Relaxed structures from a DFT study of a vacancy of Te beside a vacancy of Te in the same plane in free-standing monolayer 2H-MoTe2

They can include metastable forms and reference structures, such as a clean host or a free molecule. Learned potentials proposed many of the starting structures, and made any amorphous part.

A slab (Mo36Te70, charge -1, net moment 1 μB), relaxed in r2SCAN+rVV10:
106
Lattice="21.2375 0 0 -10.6187 18.3922 0 0 0 20" pbc="T T F"
Te -1.817 5.198 7.983
Te 1.822 5.198 7.977
Te 0.003 2.109 8.297
Te 3.476 2.067 8.301
Te 17.764 2.072 8.306
Te 5.349 5.114 8.275
Te 15.882 5.113 8.27
Te 0 8.14 8.263
Te -3.564 8.202 8.288
Te 3.564 8.2 8.291
Te -8.831 17.361 8.325
Te 8.838 17.366 8.327
Te 7.068 2.039 8.39
Te 10.617 2.041 8.422
Te 14.167 2.04 8.389
Te 8.856 5.11 8.407
Te 12.377 5.11 8.407
Te 7.089 8.184 8.398
Te 10.617 8.181 8.429
Te 14.146 8.184 8.395
Te -1.766 11.238 8.385
Te 1.769 11.238 8.388
Te -5.314 11.256 8.415
Te 5.315 11.257 8.419
Te 8.849 11.252 8.44
Te 12.386 11.252 8.439
Te -7.075 14.308 8.427
Te -3.539 14.308 8.432
Te 0.002 14.306 8.434
Te 3.544 14.31 8.435
Te 7.079 14.312 8.434
Te 10.617 14.323 8.446
Te -5.328 17.382 8.42
Te -1.771 17.368 8.427
Te 1.774 17.369 8.428
Te 5.334 17.385 8.427
Mo 0.006 5.81 9.814
Mo -1.685 3.418 9.949
Mo 1.69 3.421 9.943
Mo -3.5 6.06 9.945
Mo 3.489 6.061 9.949
Mo 5.223 3.094 10.103
Mo 16.009 3.094 10.104
Mo -1.761 9.121 10.099
Mo 1.762 9.118 10.099
Mo 10.621 18.38 10.055
Mo 7.064 0.016 10.201
Mo 10.619 0.002 10.219
Mo 14.174 0.02 10.202
Mo 3.471 0.057 10.156
Mo 17.776 0.067 10.162
Mo 8.827 3.072 10.198
Mo 12.408 3.072 10.197
Mo 7.043 6.123 10.164
Mo 10.616 6.132 10.212
Mo 14.191 6.124 10.162
Mo -5.298 9.177 10.164
Mo 5.296 9.177 10.169
Mo 8.842 9.195 10.22
Mo 12.393 9.194 10.218
Mo -3.527 12.242 10.206
Mo 0 12.23 10.195
Mo 3.529 12.244 10.209
Mo -7.075 12.268 10.227
Mo 7.077 12.269 10.231
Mo 10.618 12.268 10.233
Mo -5.317 15.335 10.219
Mo -1.772 15.326 10.225
Mo 1.775 15.327 10.227
Mo 5.32 15.337 10.224
Mo -8.832 15.375 10.203
Mo 8.836 15.385 10.208
Te -0.001 7.797 11.733
Te 3.284 2.232 11.824
Te 17.949 2.241 11.83
Te 6.981 2.091 11.949
Te 0.005 4.052 11.948
Te 5.15 5.105 11.891
Te 16.083 5.106 11.891
Te -3.471 8.021 11.856
Te 3.468 8.021 11.861
Te 10.618 2.063 11.99
Te 14.253 2.093 11.951
Te 8.805 5.114 11.983
Te 12.43 5.115 11.981
Te 7.04 8.15 11.98
Te 14.196 8.15 11.977
Te 10.618 8.169 12.012
Te -1.752 11.127 11.954
Te 1.752 11.126 11.954
Te -5.285 11.2 11.991
Te 5.286 11.201 11.995
Te 8.843 11.24 12.023
Te 12.396 11.24 12.02
Te -7.087 14.33 12.013
Te -3.543 14.291 12.007
Te 0.001 14.272 12.003
Te 3.545 14.292 12.011
Te 7.091 14.334 12.016
Te 10.62 14.356 11.991
Te -5.371 17.432 11.97
Te -1.789 17.386 12.006
Te 1.79 17.388 12.007
Te 5.374 17.438 11.971
Te -8.9 17.48 11.962
Te 8.906 17.494 11.97

A slab (Mo36Te70, charge -1, net moment 3 μB), relaxed in r2SCAN+rVV10:
106
Lattice="21.2375 0 0 -10.6187 18.3922 0 0 0 20" pbc="T T F"
Te -1.828 5.185 7.988
Te 1.838 5.186 7.992
Te 5.371 5.102 8.246
Te -0.009 2.097 8.283
Te 3.484 2.068 8.289
Te 17.746 2.067 8.29
Te 15.87 5.104 8.253
Te -0.002 8.122 8.267
Te -3.566 8.211 8.271
Te 3.563 8.219 8.262
Te -8.831 17.364 8.312
Te 8.825 17.364 8.313
Te 7.073 2.035 8.379
Te 10.617 2.036 8.411
Te 14.16 2.034 8.38
Te 8.863 5.108 8.392
Te 12.375 5.108 8.394
Te 7.087 8.186 8.387
Te 10.616 8.183 8.416
Te 14.145 8.186 8.385
Te -1.77 11.236 8.38
Te 1.765 11.235 8.384
Te -5.318 11.26 8.407
Te 5.314 11.262 8.407
Te 8.848 11.256 8.428
Te 12.385 11.256 8.429
Te -7.078 14.311 8.42
Te -3.543 14.308 8.426
Te -0.002 14.303 8.427
Te 3.538 14.308 8.426
Te 7.073 14.312 8.422
Te 10.616 14.328 8.437
Te -5.329 17.383 8.415
Te -1.772 17.364 8.419
Te 1.768 17.364 8.42
Te 5.325 17.383 8.418
Mo 0.004 5.782 9.817
Mo -1.697 3.394 9.943
Mo 1.678 3.388 9.936
Mo 3.536 6.092 9.923
Mo 17.715 6.075 9.929
Mo 10.615 18.376 10.039
Mo 3.469 0.067 10.149
Mo 5.232 3.093 10.093
Mo 16 3.091 10.095
Mo 7.05 6.118 10.147
Mo 14.188 6.122 10.149
Mo -1.76 9.115 10.093
Mo 1.757 9.11 10.093
Mo 7.067 0.014 10.193
Mo 10.616 -0.002 10.212
Mo 14.166 0.015 10.194
Mo 17.764 0.068 10.151
Mo 8.831 3.072 10.186
Mo 12.404 3.07 10.187
Mo 10.617 6.133 10.199
Mo -5.297 9.179 10.155
Mo 5.286 9.181 10.154
Mo 8.842 9.199 10.206
Mo 12.392 9.197 10.206
Mo -3.531 12.241 10.199
Mo -0.004 12.228 10.19
Mo 3.528 12.243 10.2
Mo -7.079 12.271 10.219
Mo 7.075 12.271 10.22
Mo 10.616 12.271 10.223
Mo -5.32 15.335 10.213
Mo -1.775 15.324 10.22
Mo 1.77 15.323 10.22
Mo 5.315 15.335 10.215
Mo -8.834 15.383 10.195
Mo 8.829 15.384 10.196
Te -0.004 7.789 11.731
Te 3.296 2.232 11.819
Te 17.931 2.232 11.825
Te 6.987 2.09 11.939
Te 14.245 2.089 11.942
Te -0.004 4.033 11.941
Te 5.163 5.109 11.875
Te 16.074 5.106 11.879
Te -3.475 8.022 11.851
Te 3.469 8.025 11.856
Te -1.755 11.125 11.948
Te 1.75 11.124 11.946
Te 10.616 2.061 11.982
Te 8.808 5.115 11.97
Te 12.428 5.115 11.969
Te 7.037 8.149 11.959
Te 14.194 8.15 11.964
Te 10.616 8.171 11.999
Te -5.29 11.199 11.984
Te 5.287 11.2 11.985
Te 8.841 11.241 12.012
Te 12.392 11.241 12.011
Te -7.093 14.334 12.006
Te -3.547 14.29 12.001
Te -0.003 14.269 11.999
Te 3.542 14.29 12.003
Te 7.088 14.334 12.007
Te 10.617 14.36 11.98
Te -5.372 17.434 11.961
Te -1.79 17.384 12.001
Te 1.785 17.384 12.001
Te 5.368 17.434 11.962
Te -8.903 17.492 11.953
Te 8.899 17.492 11.955

A slab (Mo36Te70, charge -1, net moment 5 μB), relaxed in r2SCAN+rVV10:
106
Lattice="21.2375 0 0 -10.6187 18.3922 0 0 0 20" pbc="T T F"
Te 0.001 1.988 8.04
Te -1.816 5.138 8.036
Te 1.819 5.138 8.036
Te 5.362 5.095 8.228
Te 15.879 5.095 8.229
Te -3.551 8.226 8.229
Te 3.554 8.227 8.228
Te -8.809 17.333 8.228
Te 8.812 17.334 8.228
Te 3.494 2.071 8.252
Te 17.747 2.072 8.253
Te 0.001 8.123 8.25
Te 7.075 2.041 8.352
Te 10.62 2.04 8.382
Te 14.165 2.041 8.352
Te 8.861 5.104 8.368
Te 12.378 5.104 8.368
Te 7.083 8.177 8.358
Te 10.62 8.173 8.381
Te 14.157 8.176 8.358
Te -1.763 11.238 8.352
Te 1.766 11.238 8.352
Te 8.848 11.241 8.381
Te 12.392 11.241 8.381
Te -5.308 11.253 8.368
Te 5.311 11.253 8.367
Te -7.067 14.298 8.367
Te -3.534 14.308 8.382
Te 0.001 14.309 8.385
Te 3.537 14.308 8.382
Te 7.07 14.299 8.368
Te 10.62 14.303 8.358
Te -5.308 17.378 8.352
Te -1.766 17.37 8.385
Te 1.769 17.37 8.385
Te 5.311 17.378 8.353
Mo -1.504 3.221 9.847
Mo 1.508 3.22 9.847
Mo 0.001 5.829 9.846
Mo 3.55 6.136 9.917
Mo 17.692 6.136 9.918
Mo 10.62 18.379 9.918
Mo 3.481 0.045 10.075
Mo 17.76 0.045 10.076
Mo 5.242 3.096 10.075
Mo 15.998 3.095 10.076
Mo 7.047 6.114 10.123
Mo 14.192 6.114 10.124
Mo -1.76 9.123 10.074
Mo 1.763 9.123 10.074
Mo -5.277 9.177 10.123
Mo 5.28 9.178 10.123
Mo -8.848 15.364 10.123
Mo 8.851 15.365 10.123
Mo 7.062 0.011 10.155
Mo 10.62 0.003 10.18
Mo 14.177 0.012 10.155
Mo 8.834 3.067 10.161
Mo 12.406 3.067 10.161
Mo 10.62 6.129 10.171
Mo 8.845 9.193 10.168
Mo 12.395 9.194 10.168
Mo -3.531 12.248 10.161
Mo 0.001 12.242 10.155
Mo 3.534 12.248 10.161
Mo -7.075 12.263 10.171
Mo 7.078 12.264 10.171
Mo 10.62 12.268 10.168
Mo -5.316 15.341 10.161
Mo -1.771 15.326 10.18
Mo 1.773 15.327 10.18
Mo 5.319 15.341 10.161
Te 3.249 2.213 11.736
Te 17.992 2.214 11.737
Te 0.002 7.839 11.736
Te 6.99 2.079 11.914
Te 14.25 2.079 11.915
Te 0.002 4.091 11.911
Te 5.169 5.11 11.857
Te 8.811 5.113 11.944
Te 12.428 5.112 11.944
Te 16.07 5.11 11.857
Te -3.467 8.052 11.856
Te 3.471 8.053 11.856
Te 7.039 8.151 11.926
Te 14.201 8.151 11.926
Te -1.753 11.145 11.914
Te 1.755 11.145 11.914
Te -5.291 11.205 11.944
Te 5.294 11.206 11.944
Te -7.099 14.338 11.944
Te 7.102 14.338 11.944
Te 10.62 14.353 11.926
Te -5.383 17.432 11.914
Te 5.385 17.433 11.914
Te -8.918 17.492 11.857
Te 8.921 17.492 11.858
Te 10.62 2.059 11.959
Te 10.62 8.171 11.964
Te 8.847 11.242 11.964
Te 12.394 11.242 11.964
Te -3.55 14.299 11.959
Te 0.001 14.28 11.963
Te 3.553 14.299 11.959
Te -1.791 17.384 11.963
Te 1.794 17.384 11.963

A slab (Mo36Te70, charge -1, net moment 1 μB), relaxed in r2SCAN+rVV10:
106
Lattice="21.2375 0 0 -10.6187 18.3922 0 0 0 20" pbc="T T F"
Te -0.021 1.975 7.974
Te -1.842 5.128 7.974
Te 3.548 2.048 8.227
Te 1.729 5.083 8.171
Te -3.575 8.203 8.231
Te 0.007 8.178 8.226
Te -8.844 17.328 8.233
Te 17.828 2.119 8.308
Te 15.918 5.131 8.291
Te -5.32 11.25 8.348
Te -1.756 11.27 8.318
Te -7.077 14.293 8.348
Te -3.519 14.317 8.348
Te -5.275 17.367 8.317
Te 8.866 17.353 8.294
Te 7.089 2.061 8.37
Te 10.641 2.065 8.415
Te 14.211 2.07 8.384
Te 5.249 5.119 8.401
Te 8.82 5.117 8.437
Te 12.378 5.116 8.409
Te 3.518 8.117 8.402
Te 7.049 8.157 8.44
Te 10.591 8.166 8.434
Te 14.131 8.175 8.367
Te 1.789 11.24 8.37
Te 5.302 11.211 8.437
Te 8.828 11.22 8.434
Te 12.37 11.23 8.394
Te 0.034 14.327 8.377
Te 3.569 14.314 8.416
Te 7.08 14.293 8.41
Te 10.606 14.282 8.367
Te -1.733 17.389 8.377
Te 1.815 17.397 8.407
Te 5.359 17.404 8.384
Mo -1.419 3.27 9.833
Mo 0.061 0.115 9.935
Mo 1.565 2.97 9.861
Mo -0.182 5.997 9.858
Mo -3.417 6.129 9.932
Mo 3.505 0.011 10.033
Mo -1.779 9.159 10.033
Mo 7.079 0.008 10.144
Mo 17.811 0.069 10.105
Mo 5.251 3.049 10.123
Mo 16.044 3.129 10.105
Mo 3.366 6.03 10.142
Mo -5.295 9.183 10.115
Mo 1.726 9.154 10.123
Mo -3.532 12.261 10.128
Mo 0.007 12.258 10.144
Mo -8.855 15.347 10.116
Mo -5.306 15.335 10.128
Mo 10.644 0.013 10.191
Mo 14.224 0.038 10.187
Mo 8.837 3.061 10.202
Mo 12.436 3.077 10.196
Mo 7.017 6.114 10.224
Mo 10.612 6.125 10.223
Mo 14.192 6.143 10.155
Mo 5.264 9.151 10.224
Mo 8.823 9.181 10.236
Mo 12.389 9.195 10.196
Mo -7.078 12.263 10.159
Mo 3.53 12.253 10.202
Mo 7.07 12.259 10.223
Mo 10.618 12.263 10.196
Mo -1.757 15.334 10.158
Mo 1.793 15.343 10.191
Mo 5.344 15.363 10.196
Mo 8.877 15.35 10.156
Te 18.13 2.293 11.733
Te 3.308 2.062 11.78
Te 1.248 4.806 11.798
Te -0.099 7.962 11.778
Te -3.463 8.075 11.84
Te -8.896 17.488 11.84
Te 7.01 2.039 11.949
Te 14.301 2.104 11.947
Te 16.126 5.153 11.859
Te -5.284 11.218 11.925
Te -1.769 11.17 11.885
Te 1.73 11.182 11.949
Te -7.086 14.339 11.924
Te -3.543 14.303 11.928
Te -5.369 17.406 11.886
Te 5.433 17.464 11.948
Te 8.987 17.521 11.859
Te 10.645 2.056 11.983
Te 5.158 5.054 11.953
Te 8.816 5.094 12.004
Te 12.446 5.118 11.984
Te 3.416 8.07 11.953
Te 7.03 8.146 12.026
Te 10.626 8.171 12.011
Te 14.207 8.173 11.953
Te 5.28 11.219 12.004
Te 8.849 11.248 12.01
Te 12.407 11.25 11.979
Te 0.003 14.295 11.953
Te 3.563 14.322 11.983
Te 10.641 14.348 11.954
Te 7.115 14.351 11.984
Te -1.777 17.378 11.953
Te 1.821 17.4 11.975

A slab (Mo36Te70, charge -1, net moment 1 μB), relaxed in r2SCAN+rVV10:
106
Lattice="21.2375 0 0 -10.6187 18.3922 0 0 0 20" pbc="T T F"
Te -1.831 5.191 7.984
Te 1.826 5.192 7.985
Te -0.002 2.103 8.261
Te 3.487 2.066 8.287
Te 17.746 2.065 8.287
Te 5.363 5.108 8.254
Te 15.872 5.108 8.254
Te -0.002 8.119 8.274
Te -3.567 8.214 8.272
Te 3.564 8.214 8.273
Te -8.845 17.373 8.332
Te 8.842 17.373 8.333
Te 7.074 2.035 8.376
Te 10.617 2.037 8.408
Te 14.16 2.035 8.376
Te 8.86 5.11 8.391
Te 12.373 5.11 8.391
Te 7.088 8.19 8.387
Te 10.617 8.186 8.417
Te 14.146 8.19 8.386
Te -1.77 11.233 8.386
Te 1.766 11.233 8.387
Te -5.319 11.262 8.412
Te 5.315 11.262 8.412
Te 8.849 11.259 8.433
Te 12.384 11.259 8.433
Te -7.083 14.318 8.428
Te -3.544 14.309 8.429
Te -0.002 14.301 8.429
Te 3.541 14.308 8.43
Te 7.08 14.318 8.429
Te 10.617 14.329 8.44
Te -5.332 17.384 8.416
Te -1.773 17.364 8.42
Te 1.77 17.364 8.42
Te 5.328 17.383 8.416
Mo -0.003 5.78 9.818
Mo -1.684 3.391 9.927
Mo 1.68 3.391 9.928
Mo 3.516 6.083 9.929
Mo 17.72 6.083 9.93
Mo -0.001 0.026 10.056
Mo 5.237 3.093 10.091
Mo 15.997 3.093 10.092
Mo 7.05 6.124 10.147
Mo 14.185 6.124 10.147
Mo -1.763 9.111 10.098
Mo 1.76 9.111 10.098
Mo 7.065 0.017 10.192
Mo 10.617 0.001 10.21
Mo 14.17 0.017 10.193
Mo 3.466 0.064 10.151
Mo 17.767 0.063 10.151
Mo 8.831 3.071 10.184
Mo 12.404 3.071 10.184
Mo 10.617 6.134 10.197
Mo -5.295 9.18 10.158
Mo 5.291 9.18 10.158
Mo 8.843 9.2 10.208
Mo 12.392 9.2 10.208
Mo -3.532 12.242 10.203
Mo -0.002 12.227 10.194
Mo 3.528 12.242 10.204
Mo -7.08 12.274 10.224
Mo 7.077 12.273 10.224
Mo 10.617 12.276 10.229
Mo -5.321 15.34 10.217
Mo -1.774 15.325 10.221
Mo 1.771 15.324 10.221
Mo 5.317 15.339 10.217
Mo -8.844 15.384 10.206
Mo 8.84 15.384 10.206
Te -0.002 7.78 11.734
Te 3.296 2.24 11.813
Te 17.939 2.239 11.813
Te 6.988 2.091 11.939
Te 14.246 2.091 11.94
Te -0.003 3.989 11.937
Te 5.164 5.11 11.873
Te 16.071 5.11 11.873
Te -3.474 8.022 11.86
Te 3.471 8.022 11.86
Te 10.617 2.063 11.98
Te 8.808 5.115 11.968
Te 12.427 5.116 11.968
Te 14.194 8.15 11.964
Te 7.041 8.15 11.964
Te 10.617 8.17 11.999
Te -1.755 11.124 11.951
Te 1.751 11.124 11.951
Te -5.291 11.201 11.987
Te 5.288 11.201 11.988
Te 8.842 11.242 12.016
Te 12.393 11.242 12.015
Te -7.092 14.337 12.011
Te -3.547 14.292 12.003
Te -0.002 14.27 12
Te 3.543 14.292 12.004
Te 7.089 14.337 12.011
Te 10.617 14.357 11.995
Te -5.373 17.439 11.963
Te -1.79 17.386 11.999
Te 1.786 17.386 11.999
Te 5.369 17.438 11.964
Te -8.907 17.498 11.959
Te 8.904 17.498 11.959

A slab (Mo36Te70, charge -1, net moment 3 μB), relaxed in HSE06:
106
Lattice="21.0747 0 0 -10.5374 18.2512 0 0 0 20" pbc="T T F"
Te -1.822 5.139 8.009
Te 1.824 5.139 8.009
Te 3.472 2.049 8.292
Te 17.603 2.048 8.292
Te 0 2.08 8.266
Te 5.334 5.059 8.25
Te 15.742 5.06 8.251
Te 0 8.055 8.282
Te -3.533 8.159 8.269
Te 3.534 8.161 8.268
Te -8.753 17.231 8.309
Te 8.754 17.231 8.309
Te 7.026 2.017 8.384
Te 10.538 2.018 8.413
Te 14.049 2.017 8.383
Te 8.797 5.067 8.391
Te 12.278 5.067 8.392
Te 7.034 8.122 8.385
Te 10.538 8.12 8.41
Te 14.041 8.123 8.384
Te -1.751 11.148 8.388
Te 1.751 11.148 8.389
Te -5.274 11.177 8.404
Te 5.274 11.177 8.404
Te 8.782 11.169 8.421
Te 12.293 11.169 8.421
Te -7.017 14.201 8.415
Te -3.51 14.197 8.428
Te 0 14.193 8.429
Te 3.511 14.198 8.427
Te 7.018 14.201 8.415
Te 10.537 14.218 8.429
Te -5.28 17.249 8.418
Te -1.754 17.229 8.422
Te 1.754 17.229 8.422
Te 5.281 17.249 8.418
Mo 0.001 5.734 9.823
Mo -1.68 3.341 9.935
Mo 1.679 3.341 9.935
Mo 3.518 6.048 9.927
Mo 17.559 6.046 9.928
Mo 10.537 18.237 10.03
Mo 3.452 0.067 10.145
Mo 17.623 0.067 10.145
Mo 5.201 3.066 10.093
Mo 15.874 3.066 10.093
Mo 7 6.071 10.14
Mo 14.075 6.072 10.14
Mo -1.742 9.044 10.097
Mo 1.743 9.043 10.097
Mo -5.253 9.115 10.146
Mo 5.252 9.115 10.146
Mo 7.019 0.011 10.19
Mo 14.056 0.012 10.19
Mo 8.769 3.048 10.181
Mo 12.307 3.048 10.181
Mo 10.537 6.088 10.189
Mo 8.778 9.129 10.193
Mo 12.297 9.128 10.193
Mo -3.503 12.147 10.194
Mo 0 12.139 10.189
Mo 3.504 12.148 10.194
Mo -7.023 12.177 10.207
Mo 7.024 12.177 10.207
Mo 10.537 12.177 10.207
Mo -5.276 15.215 10.206
Mo -1.757 15.206 10.216
Mo 1.758 15.206 10.215
Mo 5.276 15.215 10.205
Mo -8.763 15.261 10.181
Mo 8.763 15.261 10.181
Mo 0 18.249 10.208
Te 0 7.732 11.732
Te 3.288 2.208 11.814
Te 17.786 2.208 11.814
Te -3.455 7.974 11.849
Te 3.456 7.974 11.85
Te 6.944 2.071 11.93
Te 14.131 2.071 11.931
Te 0 3.987 11.922
Te 5.137 5.07 11.87
Te 15.938 5.069 11.87
Te 6.99 8.089 11.942
Te 14.085 8.089 11.943
Te -1.741 11.044 11.938
Te 1.741 11.044 11.938
Te -8.829 17.349 11.937
Te -5.325 17.296 11.949
Te 5.325 17.296 11.948
Te 8.829 17.35 11.937
Te 10.538 2.045 11.971
Te 8.745 5.078 11.956
Te 12.331 5.078 11.955
Te 10.538 8.111 11.98
Te -5.253 11.117 11.969
Te 5.253 11.117 11.969
Te 8.778 11.155 11.99
Te 12.298 11.155 11.99
Te -7.038 14.222 11.988
Te -3.518 14.18 11.988
Te 0 14.162 11.989
Te 3.518 14.18 11.989
Te 7.038 14.222 11.988
Te 10.537 14.248 11.958
Te -1.772 17.249 11.991
Te 1.772 17.249 11.991

A slab (Mo36Te70, charge -1, net moment 5 μB), relaxed in HSE06:
106
Lattice="21.0747 0 0 -10.5374 18.2512 0 0 0 20" pbc="T T F"
Te -0.001 1.979 8.041
Te -1.8 5.095 8.041
Te 1.799 5.095 8.043
Te 15.754 5.05 8.237
Te 5.321 5.05 8.236
Te -3.522 8.166 8.237
Te 3.522 8.167 8.237
Te -8.738 17.202 8.236
Te 8.738 17.202 8.236
Te 3.47 2.052 8.264
Te 17.604 2.052 8.265
Te 0.001 8.064 8.265
Te 7.021 2.022 8.362
Te 10.537 2.021 8.39
Te 14.053 2.023 8.363
Te 8.794 5.061 8.371
Te 12.281 5.062 8.371
Te 7.026 8.112 8.363
Te 10.537 8.109 8.382
Te 14.049 8.112 8.363
Te -5.268 11.168 8.371
Te -1.75 11.152 8.362
Te 1.75 11.153 8.363
Te 5.268 11.169 8.371
Te 8.779 11.155 8.383
Te 12.296 11.155 8.382
Te -7.011 14.188 8.371
Te -3.507 14.198 8.39
Te 0 14.199 8.394
Te 3.507 14.199 8.39
Te 7.012 14.189 8.371
Te 10.537 14.194 8.363
Te -5.266 17.243 8.362
Te -1.753 17.235 8.394
Te 1.753 17.235 8.394
Te 5.266 17.244 8.363
Mo -1.499 3.192 9.848
Mo 1.498 3.19 9.849
Mo -0.002 5.787 9.849
Mo 3.521 6.087 9.922
Mo 17.556 6.087 9.922
Mo 10.538 18.243 9.921
Mo 3.458 0.046 10.08
Mo 17.618 0.046 10.08
Mo 5.201 3.067 10.08
Mo 15.873 3.067 10.081
Mo 6.996 6.063 10.12
Mo 14.078 6.064 10.12
Mo -5.238 9.111 10.12
Mo -1.744 9.054 10.08
Mo 1.744 9.054 10.081
Mo 5.238 9.112 10.12
Mo -8.778 15.243 10.12
Mo 8.779 15.244 10.12
Mo 7.01 0.008 10.158
Mo 10.538 0.001 10.182
Mo 14.065 0.009 10.159
Mo 8.767 3.043 10.161
Mo 12.307 3.043 10.162
Mo 10.537 6.082 10.167
Mo 8.777 9.122 10.162
Mo 12.298 9.123 10.162
Mo -7.023 12.168 10.167
Mo -3.507 12.154 10.161
Mo 0 12.15 10.158
Mo 3.507 12.155 10.162
Mo 7.023 12.169 10.167
Mo 10.537 12.173 10.162
Mo -5.277 15.221 10.161
Mo -1.757 15.208 10.182
Mo 1.758 15.209 10.183
Mo 5.277 15.221 10.162
Te 3.227 2.193 11.735
Te 17.847 2.193 11.736
Te 0 7.783 11.737
Te 6.94 2.06 11.909
Te 14.134 2.06 11.911
Te 0.001 4.056 11.897
Te 5.137 5.07 11.852
Te 8.745 5.074 11.936
Te 12.33 5.074 11.936
Te 15.937 5.071 11.852
Te -3.448 7.997 11.852
Te 3.449 7.997 11.852
Te 6.985 8.088 11.913
Te 14.09 8.089 11.913
Te -5.254 11.12 11.936
Te -1.742 11.064 11.91
Te 1.742 11.064 11.91
Te 5.255 11.12 11.936
Te -7.047 14.224 11.936
Te 7.047 14.225 11.936
Te 10.538 14.241 11.913
Te -5.339 17.294 11.91
Te 5.34 17.295 11.91
Te -8.848 17.35 11.851
Te 8.849 17.351 11.852
Te 10.537 2.042 11.953
Te 10.538 8.109 11.952
Te 8.779 11.155 11.952
Te 12.296 11.155 11.952
Te -3.525 14.188 11.952
Te 0 14.171 11.959
Te 3.525 14.188 11.952
Te -1.777 17.249 11.959
Te 1.777 17.249 11.959

A slab (Mo36Te70, charge -1, net moment 1 μB), relaxed in HSE06:
106
Lattice="21.0747 0 0 -10.5374 18.2512 0 0 0 20" pbc="T T F"
Te -1.821 5.148 7.999
Te 1.814 5.143 8.008
Te 3.464 2.049 8.303
Te 17.614 2.046 8.3
Te -0.002 2.085 8.267
Te 5.326 5.063 8.265
Te 15.754 5.066 8.27
Te -3.533 8.15 8.286
Te 0.001 8.062 8.279
Te 3.533 8.151 8.282
Te -8.762 17.233 8.325
Te 8.759 17.227 8.321
Te 7.024 2.018 8.391
Te 10.539 2.019 8.421
Te 14.054 2.017 8.39
Te 8.796 5.067 8.401
Te 12.282 5.067 8.402
Te 7.036 8.12 8.393
Te 10.539 8.117 8.42
Te 14.04 8.121 8.394
Te -1.752 11.147 8.396
Te 1.75 11.146 8.395
Te -5.274 11.173 8.415
Te 5.273 11.172 8.411
Te 8.783 11.166 8.43
Te 12.294 11.166 8.432
Te -7.021 14.202 8.428
Te -3.513 14.197 8.437
Te -0.001 14.192 8.437
Te 3.51 14.195 8.433
Te 7.018 14.198 8.423
Te 10.539 14.214 8.438
Te -5.286 17.248 8.427
Te -1.756 17.23 8.43
Te 1.756 17.229 8.43
Te 5.283 17.246 8.422
Mo -0.008 5.747 9.819
Mo 1.672 3.35 9.939
Mo -1.674 3.362 9.93
Mo 3.5 6.034 9.94
Mo 17.584 6.033 9.943
Mo 10.534 18.247 10.043
Mo 5.197 3.065 10.102
Mo 15.881 3.064 10.099
Mo 6.999 6.071 10.15
Mo -1.743 9.043 10.103
Mo 1.744 9.042 10.103
Mo 7.016 0.013 10.198
Mo 14.06 0.012 10.196
Mo 3.445 0.066 10.155
Mo 17.626 0.057 10.15
Mo 8.767 3.047 10.189
Mo 12.312 3.047 10.189
Mo 10.539 6.085 10.199
Mo 14.077 6.074 10.152
Mo -5.256 9.11 10.157
Mo 5.255 9.111 10.153
Mo 8.778 9.125 10.202
Mo 12.299 9.126 10.204
Mo -3.503 12.146 10.203
Mo -0.001 12.136 10.195
Mo 3.503 12.146 10.2
Mo -7.025 12.175 10.218
Mo 7.023 12.173 10.214
Mo 10.538 12.174 10.218
Mo -5.278 15.215 10.216
Mo -1.759 15.206 10.223
Mo 1.758 15.205 10.222
Mo 5.276 15.214 10.212
Mo -8.768 15.262 10.194
Mo 8.764 15.254 10.19
Mo 0 18.248 10.215
Te 0 7.728 11.735
Te 3.28 2.213 11.819
Te 17.804 2.212 11.811
Te 6.941 2.071 11.939
Te 14.139 2.07 11.937
Te 0.001 3.99 11.926
Te 5.133 5.067 11.878
Te 15.946 5.066 11.876
Te -3.453 7.97 11.855
Te 3.456 7.97 11.852
Te -1.74 11.042 11.946
Te 1.74 11.042 11.944
Te 8.832 17.341 11.944
Te -8.835 17.353 11.949
Te 10.539 2.044 11.978
Te 8.745 5.076 11.964
Te 12.333 5.075 11.965
Te 6.99 8.087 11.953
Te 10.538 8.108 11.99
Te 14.085 8.087 11.957
Te -5.252 11.115 11.978
Te 5.251 11.114 11.975
Te 8.776 11.153 11.999
Te 12.298 11.153 12.001
Te -7.039 14.222 11.998
Te -3.518 14.179 11.997
Te 0 14.161 11.995
Te 3.518 14.178 11.994
Te 7.035 14.218 11.995
Te 10.536 14.244 11.97
Te -1.773 17.249 11.997
Te 1.774 17.248 11.996
Te -5.328 17.297 11.958
Te 5.327 17.294 11.956
